Relaxed structures: TiAl(101) on MgF2(100) (rutile structure)

The metal film is strained to fit the substrate, and the learned potential PET-MAD placed it. DFT then relaxed the substrate's upper half and the film's two nearest planes, with the rest of the film rigid.

The substrate's slab alone (40 F and 20 Mg atoms), relaxed in r2SCAN+rVV10:
60
Lattice="-4.6043 -6.0764 0 9.2085 -3.0382 0 0 0 28.8502" pbc="T T F"
F -2.977 -6.079 5.5
F 1.627 -6.079 5.5
F 6.231 -6.079 5.5
F 1.627 -3.041 5.5
F 6.231 -3.041 5.5
Mg 2.238 -7.598 6.459
Mg -2.367 -4.56 6.459
Mg 2.238 -4.56 6.459
Mg 6.842 -4.56 6.459
Mg 2.238 -1.522 6.459
F -1.298 -6.078 7.314
F 3.306 -6.078 7.314
F -1.298 -3.04 7.314
F 3.306 -3.04 7.314
F 7.91 -3.04 7.314
F 0.943 -7.597 7.907
F 5.547 -7.597 7.907
F 0.943 -4.559 7.907
F 5.547 -4.559 7.907
F 0.943 -1.52 7.907
Mg 0.001 -6.077 8.783
Mg 4.606 -6.077 8.783
Mg 0.001 -3.039 8.783
Mg 4.606 -3.039 8.783
Mg 0.001 -0.001 8.783
F 3.696 -7.595 9.692
F -0.908 -4.557 9.692
F 3.696 -4.557 9.692
F -0.908 -1.519 9.692
F 3.696 -1.519 9.692
F -3.226 -6.08 10.213
F 1.382 -6.076 10.209
F 5.984 -6.077 10.209
F 1.38 -3.037 10.213
F 5.984 -3.038 10.209
Mg 2.31 -7.595 11.1
Mg -2.294 -4.559 11.099
Mg 2.311 -4.558 11.102
Mg 6.914 -4.558 11.1
Mg 2.312 -1.521 11.107
F -1.339 -6.076 11.962
F 3.265 -6.076 11.965
F -1.339 -3.042 11.954
F 3.268 -3.041 11.965
F 7.87 -3.036 11.954
F 1.027 -7.594 12.586
F 5.632 -7.597 12.585
F 1.024 -4.559 12.583
F 5.635 -4.558 12.586
F 1.038 -1.521 12.605
Mg -0.05 -6.077 13.416
Mg 4.555 -6.077 13.419
Mg -0.063 -3.039 13.419
Mg 4.551 -3.041 13.426
Mg 9.149 -3.039 13.415
F -0.742 -1.524 14.337
F 3.918 -7.596 14.371
F -0.678 -4.559 14.376
F 3.935 -4.555 14.377
F 3.919 -1.518 14.372

The substrate's slab alone (40 F and 20 Mg atoms), relaxed in r2SCAN+rVV10:
60
Lattice="-4.6043 -6.0764 0 9.2085 -3.0382 0 0 0 28.8502" pbc="T T F"
F -2.977 -6.079 5.5
F 1.627 -6.079 5.5
F 6.231 -6.079 5.5
F 1.627 -3.041 5.5
F 6.231 -3.041 5.5
Mg 2.238 -7.598 6.459
Mg -2.367 -4.56 6.459
Mg 2.238 -4.56 6.459
Mg 6.842 -4.56 6.459
Mg 2.238 -1.522 6.459
F -1.298 -6.078 7.314
F 3.306 -6.078 7.314
F -1.298 -3.04 7.314
F 3.306 -3.04 7.314
F 7.91 -3.04 7.314
F 0.943 -7.597 7.907
F 5.547 -7.597 7.907
F 0.943 -4.559 7.907
F 5.547 -4.559 7.907
F 0.943 -1.52 7.907
Mg 0.001 -6.077 8.783
Mg 4.606 -6.077 8.783
Mg 0.001 -3.039 8.783
Mg 4.606 -3.039 8.783
Mg 0.001 -0.001 8.783
F 3.696 -7.595 9.692
F -0.908 -4.557 9.692
F 3.696 -4.557 9.692
F -0.908 -1.519 9.692
F 3.696 -1.519 9.692
F -3.211 -6.076 10.178
F 1.394 -6.076 10.178
F 5.998 -6.076 10.178
F 1.394 -3.038 10.178
F 5.998 -3.038 10.178
Mg 2.303 -7.596 11.086
Mg -2.301 -4.558 11.086
Mg 2.303 -4.558 11.086
Mg 6.908 -4.558 11.086
Mg 2.303 -1.52 11.086
F -1.36 -6.078 11.963
F 3.245 -6.078 11.963
F -1.36 -3.04 11.963
F 3.245 -3.04 11.963
F 7.849 -3.04 11.963
F 1.003 -7.598 12.555
F 5.608 -7.598 12.555
F 1.003 -4.56 12.555
F 5.608 -4.56 12.555
F 1.003 -1.522 12.555
Mg -0.064 -6.08 13.409
Mg 4.54 -6.08 13.409
Mg -0.064 -3.042 13.409
Mg 4.54 -3.042 13.409
Mg 9.144 -3.042 13.409
F 3.933 -7.599 14.371
F -0.671 -4.561 14.371
F 3.933 -4.561 14.371
F -0.671 -1.523 14.371
F 3.933 -1.523 14.371

The strained film alone (20 Al and 20 Ti atoms), relaxed in r2SCAN+rVV10:
40
Lattice="-4.6043 -6.0764 0 9.2085 -3.0382 0 0 0 28.8502" pbc="T T F"
Al 4.001 -7.543 16.632
Al -2.445 -3.897 16.632
Al 0.318 -3.29 16.632
Al 3.08 -2.682 16.632
Al 5.843 -2.074 16.632
Ti -0.612 -6.043 16.755
Ti 2.151 -5.435 16.755
Ti 4.913 -4.827 16.755
Ti 7.676 -4.22 16.755
Ti 1.23 -0.574 16.755
Al 0.98 -6.623 18.977
Al 3.743 -6.015 18.977
Al 6.506 -5.407 18.977
Ti -3.621 -5.103 18.996
Ti -0.858 -4.495 18.996
Ti 1.905 -3.887 18.996
Ti 4.667 -3.28 18.996
Ti 7.43 -2.672 18.996
Al 0.06 -1.762 18.977
Al 2.822 -1.154 18.977
Ti 2.568 -7.173 21.282
Ti 5.331 -6.566 21.282
Al -2.036 -5.654 21.282
Al 0.727 -5.047 21.282
Al 3.489 -4.439 21.282
Al 6.252 -3.831 21.282
Al 9.014 -3.224 21.282
Ti -1.115 -2.92 21.282
Ti 1.647 -2.312 21.282
Ti 4.41 -1.705 21.282
Al 4.112 -7.727 23.589
Ti -0.492 -6.208 23.589
Ti 2.27 -5.6 23.589
Ti 5.033 -4.993 23.589
Ti 7.795 -4.385 23.589
Al -2.334 -4.081 23.589
Al 0.429 -3.474 23.589
Al 3.191 -2.866 23.589
Al 5.954 -2.258 23.589
Ti 1.349 -0.739 23.589
